Relaxed surfaces of MgPt5As (P4/mmm)

Miller indices refer to the conventional cell with roughly a = 4.0 Å, c = 7.1 Å. A slab's termination, or an adsorbate's site, needn't be the most stable one. Unless it was free, the lattice is the bulk crystal's, which may come from another functional.

A (112) slab (4 As, 4 Mg and 20 Pt atoms), relaxed in RPBE:
28
Lattice="5.6705 0 0 0 9.1822 0 0 0 21.2756" pbc="T T F"
As 0 1.075 7.224
Pt 1.472 3.264 7.234
Pt 4.198 3.264 7.234
Pt 2.835 5.648 7.345
Mg 0 5.681 7.273
Pt 1.398 8.105 7.499
Pt 4.272 8.105 7.499
Pt 1.408 1.439 9.348
Pt 4.263 1.439 9.348
Pt 0 3.924 9.546
As 2.835 8.519 9.511
Mg 2.835 3.925 9.573
Pt 1.419 6.366 9.71
Pt 4.251 6.366 9.71
Pt 1.416 8.924 11.566
Pt 4.255 8.924 11.566
Mg 0 2.183 11.702
Pt 2.835 2.184 11.73
As 0 6.771 11.765
Pt 1.427 4.669 11.928
Pt 4.243 4.669 11.928
Pt 1.437 7.186 13.776
Pt 4.233 7.186 13.776
Pt 0 0.46 13.931
Mg 2.835 0.427 14.002
Pt 1.363 2.844 14.041
Pt 4.308 2.844 14.041
As 2.835 5.033 14.052

A (112) slab with O added as an adsorbate (8 As, 8 Mg, 1 O and 40 Pt atoms), relaxed in RPBE with the first 28 atoms held:
57
Lattice="5.6705 9.1822 0 -5.6705 9.1822 0 0 0 21.2756" pbc="T T F"
As 0 1.075 5.974
Pt -1.472 3.264 5.984
Pt 1.472 3.264 5.984
Mg 0 5.681 6.023
As 0 10.257 5.974
Pt -1.472 12.446 5.984
Pt 1.472 12.446 5.984
Mg 0 14.864 6.023
Pt -2.835 5.648 6.095
Pt 2.835 5.648 6.095
Pt -4.272 8.105 6.249
Pt -1.398 8.105 6.249
Pt 1.398 8.105 6.249
Pt 4.272 8.105 6.249
Pt -4.263 10.621 8.098
Pt -1.408 10.621 8.098
Pt 1.408 10.621 8.098
Pt 4.263 10.621 8.098
Pt 0 3.924 8.296
As -2.835 8.519 8.261
As 2.835 8.519 8.261
Mg -2.835 13.107 8.323
Pt 0 13.106 8.296
Mg 2.835 13.107 8.323
Pt -1.419 6.366 8.46
Pt 1.419 6.366 8.46
Pt -1.419 15.548 8.46
Pt 1.419 15.548 8.46
Pt -4.239 8.95 10.349
Pt -1.423 8.928 10.331
Pt 1.425 8.917 10.311
Pt 4.28 8.961 10.357
Mg 0.003 11.362 10.447
Mg 0.018 2.189 10.473
As 0.006 6.771 10.501
Pt -2.827 11.372 10.495
Pt 2.84 11.36 10.474
As -0.007 15.973 10.496
Pt -1.425 4.655 10.666
Pt 1.41 4.654 10.7
Pt 1.425 13.845 10.66
Pt -1.432 13.865 10.678
Pt -4.226 7.117 12.491
Pt -1.43 7.164 12.525
Pt 1.418 7.192 12.533
Pt 4.205 7.167 12.514
Pt 0.015 9.639 12.68
Pt -0.046 0.359 12.753
Pt -1.374 2.836 12.771
Pt 1.441 2.931 12.839
As -2.818 5.009 12.789
As 2.819 5.04 12.797
Mg 2.827 9.603 12.759
Pt 1.383 12.018 12.785
Pt -1.3 12.066 12.783
Mg -2.761 9.556 12.889
O -4.282 10.395 13.932

A (112) slab with O added as an adsorbate (8 As, 8 Mg, 1 O and 40 Pt atoms), relaxed in RPBE with the first 28 atoms held:
57
Lattice="5.6705 9.1822 0 -5.6705 9.1822 0 0 0 21.2756" pbc="T T F"
As 0 1.075 5.974
Pt -1.472 3.264 5.984
Pt 1.472 3.264 5.984
Mg 0 5.681 6.023
As 0 10.257 5.974
Pt -1.472 12.446 5.984
Pt 1.472 12.446 5.984
Mg 0 14.864 6.023
Pt -2.835 5.648 6.095
Pt 2.835 5.648 6.095
Pt -4.272 8.105 6.249
Pt -1.398 8.105 6.249
Pt 1.398 8.105 6.249
Pt 4.272 8.105 6.249
Pt -4.263 10.621 8.098
Pt -1.408 10.621 8.098
Pt 1.408 10.621 8.098
Pt 4.263 10.621 8.098
Pt 0 3.924 8.296
As -2.835 8.519 8.261
As 2.835 8.519 8.261
Mg -2.835 13.107 8.323
Pt 0 13.106 8.296
Mg 2.835 13.107 8.323
Pt -1.419 6.366 8.46
Pt 1.419 6.366 8.46
Pt -1.419 15.548 8.46
Pt 1.419 15.548 8.46
Pt -4.262 8.897 10.336
Pt -1.435 8.91 10.335
Pt 1.41 8.921 10.316
Mg 0.007 2.164 10.431
Pt 4.242 8.967 10.355
As 0.005 6.77 10.495
Pt -2.842 11.344 10.494
Mg -0.012 11.366 10.451
Pt 2.793 11.388 10.458
As -0.016 15.98 10.503
Pt -1.416 4.644 10.667
Pt 1.429 4.659 10.664
Pt -1.433 13.846 10.669
Pt 1.424 13.926 10.747
Pt -1.388 7.098 12.519
Pt 4.179 7.123 12.475
Pt 1.424 7.167 12.531
Pt -4.198 7.001 12.593
Pt -1.364 2.736 12.733
Pt 0.012 9.621 12.681
Pt -0.003 0.4 12.778
Pt 1.34 2.848 12.764
As -2.768 4.925 12.827
As 2.811 4.986 12.811
Mg 2.822 9.575 12.767
Pt -1.343 12.035 12.794
Pt 1.357 11.996 12.795
Mg -2.738 9.629 12.858
O -4.204 8.636 13.835
